Relaxed structures: Fm-3m KF(100) on R-3m LiRhO2(10-14)

5 cells of KF(100) on 4 of LiRhO2(10-14), with [031] along [4-40-1]; the film is strained by +2.9% and −1.2% in the plane and −0.1% along its normal. The learned potential PET-MAD placed the film on the substrate, for up to three pairs of terminations. DFT then relaxed up to 6 Å on each side of the interface, with the rest of the substrate held and the rest of the film rigid, and the same atoms of each slab alone.

The interface (35 F, 35 K, 36 Li, 72 O and 36 Rh atoms), relaxed in r2SCAN+rVV10:
214
Lattice="6.0686 5.8283 0 -6.0686 5.8283 0 0 0 50.4" pbc="T T F"
Rh -0.005 1.934 7.589
Li -3.038 4.983 7.634
Li -0.004 4.983 7.634
Li 3.031 4.983 7.634
O -4.555 6.414 7.634
O -1.521 6.414 7.634
O 1.513 6.414 7.634
O 4.547 6.414 7.634
Rh -3.039 7.762 7.589
Rh -0.005 7.762 7.589
Rh 3.03 7.762 7.589
Li -0.004 10.811 7.634
O -1.521 3.357 7.65
O 1.513 3.357 7.65
O -1.521 9.185 7.65
O 1.513 9.185 7.65
O 0 2.118 9.566
Li -4.563 6.385 9.632
Li -1.529 6.385 9.632
Li 1.505 6.385 9.632
Li 4.54 6.385 9.632
O -3.035 7.946 9.566
O 0 7.946 9.566
O 3.034 7.946 9.566
Rh -1.518 3.495 9.69
Rh 1.516 3.495 9.69
Rh -1.518 9.323 9.69
Rh 1.516 9.323 9.69
O -3.034 4.878 9.753
O 0 4.878 9.753
O 3.034 4.878 9.753
O 0 10.707 9.753
O -1.516 3.695 11.777
O 1.519 3.695 11.777
Rh -3.034 5.09 11.791
Rh 0 5.09 11.791
Rh 3.035 5.09 11.791
O -4.55 6.488 11.824
O -1.516 6.488 11.824
O 1.519 6.488 11.824
O 4.553 6.488 11.824
O -1.516 9.523 11.777
O 1.519 9.523 11.777
Rh 0 10.919 11.791
Li -0.014 2.197 11.856
Li -3.048 8.025 11.856
Li -0.013 8.025 11.856
Li 3.021 8.025 11.856
O -3.034 5.278 13.834
O 0 5.278 13.834
O 3.034 5.278 13.834
O 0 11.107 13.834
O 0 2.237 13.929
Li -1.517 3.758 13.882
Li 1.517 3.758 13.882
Rh -4.551 6.672 13.882
Rh -1.517 6.672 13.882
Rh 1.517 6.672 13.882
Rh 4.551 6.672 13.882
O -3.034 8.066 13.929
O 0 8.066 13.929
O 3.034 8.066 13.929
Li -1.517 9.586 13.882
Li 1.517 9.586 13.882
O -4.551 6.858 15.934
O -1.517 6.858 15.934
O 1.517 6.858 15.934
O 4.552 6.858 15.934
Rh 0 2.424 15.981
O -1.517 3.817 16.029
O 1.517 3.817 16.029
Li -3.034 5.338 15.981
Li 0 5.338 15.981
Li 3.034 5.338 15.981
Rh -3.034 8.252 15.981
Rh 0 8.252 15.981
Rh 3.034 8.252 15.981
O -1.517 9.646 16.029
O 1.517 9.646 16.029
Li 0 11.166 15.981
O 0 2.61 18.034
O -3.034 8.438 18.034
O 0 8.438 18.034
O 3.034 8.438 18.034
Rh -1.517 4.003 18.081
Rh 1.517 4.003 18.081
O -3.034 5.397 18.129
O 0 5.397 18.129
O 3.034 5.397 18.129
Li -4.551 6.917 18.081
Li -1.517 6.917 18.081
Li 1.517 6.917 18.081
Li 4.552 6.917 18.081
Rh -1.517 9.832 18.081
Rh 1.517 9.832 18.081
O 0 11.225 18.129
Li 0.02 2.639 20.132
O -1.52 4.19 20.136
O 1.517 4.19 20.133
Li -3.034 8.462 20.138
Li -0.016 8.457 20.121
Li 3.037 8.459 20.099
O -1.51 10.017 20.134
O 1.521 10.016 20.138
Rh -3.036 5.591 20.188
Rh -0.002 5.587 20.175
Rh 3.04 5.583 20.171
O -1.519 6.991 20.242
O 1.515 6.979 20.201
O 4.559 6.975 20.207
Rh 0.006 11.414 20.182
O -4.548 6.989 20.257
O -3.044 5.782 22.22
O 0.005 5.784 22.203
O 3.054 5.784 22.198
O 0.005 11.613 22.216
Li -1.509 4.258 22.272
Rh -4.551 7.174 22.348
Rh -1.525 7.158 22.331
Rh 1.526 7.151 22.279
Rh 4.573 7.172 22.289
Li 1.459 10.038 22.282
Li 1.57 4.218 22.354
O 3.042 8.516 22.369
Li -1.502 9.997 22.358
O 0.019 2.72 22.468
O -3.031 8.548 22.502
O -0.01 8.547 22.465
Li 0.007 5.621 24.14
Li -3.154 5.596 24.2
Li 3.191 5.644 24.181
Li 0.016 11.392 24.159
O -1.494 1.499 24.312
O -1.574 4.296 24.27
O 1.585 7.221 24.305
Rh 3.04 8.727 24.325
O 1.494 10.008 24.323
O 1.474 1.499 24.394
O 1.549 4.287 24.373
O -1.526 7.229 24.37
O -1.452 10.016 24.428
Rh -0.037 3.006 24.455
Rh 0.052 8.581 24.48
Rh -3.027 8.706 24.515
F -0.303 3.691 26.615
F 0.397 8.015 26.65
F -3.008 8.766 26.688
K 1.829 5.324 26.796
K -1.727 6.395 26.821
K 0.742 1.478 26.988
K -0.664 10.21 27.007
K -2.96 2.953 27.084
F -3.974 5.234 27.261
F 4.104 6.491 27.269
K -0.537 4.057 29.541
K 0.663 7.637 29.539
K -2.98 8.759 29.505
F 0.692 1.772 29.645
F 1.81 5.255 29.55
F -1.688 6.438 29.552
F -0.577 9.917 29.65
F -2.971 2.937 29.669
K -4.167 5.271 29.71
K 4.281 6.423 29.714
K 0.667 1.767 32.254
K -2.974 2.932 32.254
F -0.546 4.098 32.254
F -4.187 5.263 32.254
K 1.881 5.263 32.254
K -1.76 6.429 32.254
F 4.309 6.429 32.254
F 0.668 7.595 32.254
F -2.974 8.761 32.254
K -0.546 9.926 32.254
F 0.667 1.767 34.89
F -2.974 2.932 34.89
K -0.546 4.098 34.89
K -4.187 5.263 34.89
F 1.881 5.263 34.89
F -1.76 6.429 34.89
K 4.309 6.429 34.89
K 0.668 7.595 34.89
K -2.974 8.761 34.89
F -0.546 9.926 34.89
K 0.667 1.767 37.527
K -2.974 2.932 37.527
F -0.546 4.098 37.527
F -4.187 5.263 37.527
K 1.881 5.263 37.527
K -1.76 6.429 37.527
F 4.309 6.429 37.527
F 0.668 7.595 37.527
F -2.974 8.761 37.527
K -0.546 9.926 37.527
F 0.667 1.77 40.177
F -2.975 2.936 40.177
K -0.536 4.106 40.166
K -4.178 5.271 40.166
F 1.88 5.267 40.177
F -1.761 6.433 40.177
K 4.319 6.437 40.166
K 0.677 7.603 40.166
K -2.964 8.768 40.166
F -0.547 9.929 40.177
K 0.667 1.766 42.805
K -2.974 2.931 42.805
F -0.547 4.096 42.782
F -4.189 5.261 42.782
K 1.881 5.263 42.805
K -1.76 6.428 42.805
F 4.308 6.427 42.782
F 0.666 7.593 42.782
F -2.975 8.758 42.782
K -0.546 9.925 42.805

The strained slab of Fm-3m KF(100) alone (35 F and 35 K atoms), relaxed in r2SCAN+rVV10:
70
Lattice="6.0686 5.8283 0 -6.0686 5.8283 0 0 0 30.24" pbc="T T F"
K 0.693 1.757 7.205
K -2.948 2.922 7.205
F -0.521 4.088 7.224
F -4.162 5.253 7.224
K 1.907 5.254 7.205
K -1.734 6.419 7.205
F 4.334 6.419 7.224
F 0.693 7.585 7.224
F -2.948 8.751 7.224
K -0.52 9.916 7.205
F 0.693 1.757 9.839
F -2.948 2.923 9.839
K -0.52 4.088 9.848
K -4.161 5.254 9.848
F 1.907 5.254 9.839
F -1.735 6.42 9.839
K 4.335 6.42 9.848
K 0.694 7.585 9.848
K -2.948 8.751 9.848
F -0.521 9.917 9.839
K 0.694 1.757 12.484
K -2.947 2.922 12.484
F -0.52 4.088 12.484
F -4.161 5.254 12.484
K 1.907 5.254 12.484
K -1.734 6.419 12.484
F 4.335 6.419 12.484
F 0.694 7.585 12.484
F -2.947 8.751 12.484
K -0.52 9.916 12.484
F 0.694 1.757 15.12
F -2.947 2.922 15.12
K -0.52 4.088 15.12
K -4.161 5.254 15.12
F 1.907 5.254 15.12
F -1.734 6.419 15.12
K 4.335 6.419 15.12
K 0.694 7.585 15.12
K -2.947 8.751 15.12
F -0.52 9.916 15.12
K 0.694 1.757 17.757
K -2.947 2.922 17.757
F -0.52 4.088 17.757
F -4.161 5.254 17.757
K 1.907 5.254 17.757
K -1.734 6.419 17.757
F 4.335 6.419 17.757
F 0.694 7.585 17.757
F -2.947 8.751 17.757
K -0.52 9.916 17.757
F 0.693 1.76 20.407
F -2.948 2.926 20.407
K -0.51 4.096 20.396
K -4.151 5.261 20.396
F 1.907 5.257 20.407
F -1.735 6.423 20.407
K 4.345 6.427 20.396
K 0.704 7.593 20.396
K -2.938 8.758 20.396
F -0.521 9.919 20.407
K 0.694 1.756 23.035
K -2.948 2.921 23.035
F -0.521 4.086 23.012
F -4.162 5.252 23.012
K 1.907 5.253 23.035
K -1.734 6.418 23.035
F 4.334 6.417 23.012
F 0.693 7.583 23.012
F -2.949 8.748 23.012
K -0.52 9.915 23.035
